Relaxed point defects in AgCaSF (Pccm)

Each is one defect in a periodic cell, named by the atoms that it adds and removes. Nearby atoms may have rearranged, and its site needn't be the most stable one. Unless it was free, the lattice is the bulk crystal's, which may come from another functional.

Na in place of one Ca atom (Ag16Ca15F16NaS16, charge -1), relaxed in r2SCAN:
64
Lattice="0 9.2122 -5.5849 0 -9.2122 -5.5849 -10.7498 0 -5.5849" pbc="T T T"
F -8.033 -0.035 -15.316
Ca -9.403 -1.298 -13.978
S -9.359 2.673 -13.884
F -10.745 0.006 -12.557
F -8.058 0.003 -12.557
F -5.387 0.004 -12.575
Na -9.403 -8.022 -11.169
Ag -10.693 -4.679 -11.173
S -9.363 -2.671 -11.176
S -3.98 -2.62 -11.177
Ca -6.722 -1.324 -11.175
Ca -9.4 1.344 -11.174
Ca -4.043 1.332 -11.175
S -6.718 2.648 -11.175
S -9.365 6.574 -11.175
Ag -8.046 -4.656 -9.779
F -10.743 0.003 -9.792
F -8.066 0.004 -9.793
F -5.385 0.002 -9.774
F -2.706 0.015 -9.778
Ag -8.064 4.631 -9.774
F -0.027 -0.035 -9.732
S -9.359 2.674 -8.471
Ca -6.74 -7.886 -8.404
S -3.993 -6.578 -8.394
Ag -5.37 -4.616 -8.383
Ag -0.002 -4.59 -8.372
S -6.743 -2.652 -8.39
S -1.403 -2.643 -8.36
Ca -9.402 -1.3 -8.374
Ca -4.034 -1.307 -8.381
Ca -6.741 1.327 -8.359
Ca -1.317 1.324 -8.404
S -3.99 2.634 -8.375
Ag -5.371 4.596 -8.38
S -6.744 6.563 -8.371
Ca -4.035 7.905 -8.387
F -2.696 -9.201 -6.987
Ag -8.066 -4.585 -6.986
Ag -2.688 -4.609 -6.98
F -8.025 -0.038 -7.036
F -5.362 0.018 -6.984
F -2.67 0.009 -6.989
Ag -8.049 4.552 -6.981
Ag -2.683 4.608 -6.991
S -1.431 -6.554 -5.59
Ag -5.381 -4.573 -5.589
S -4.008 -2.613 -5.592
Ca -6.738 -1.277 -5.591
Ca -1.335 -1.321 -5.592
Ca -4.024 1.335 -5.589
S -1.403 2.647 -5.59
S -6.732 2.664 -5.588
Ag -5.329 4.605 -5.589
Ag -0.003 4.611 -5.589
Ca -1.322 7.938 -5.589
Ag -2.682 -4.601 -4.201
F -5.359 0.015 -4.196
F -2.677 0.009 -4.191
Ag -2.676 4.612 -4.19
Ag -0.004 -4.593 -2.802
S -1.404 -2.638 -2.813
Ca -1.318 1.326 -2.776
F -0.031 -0.035 -1.449
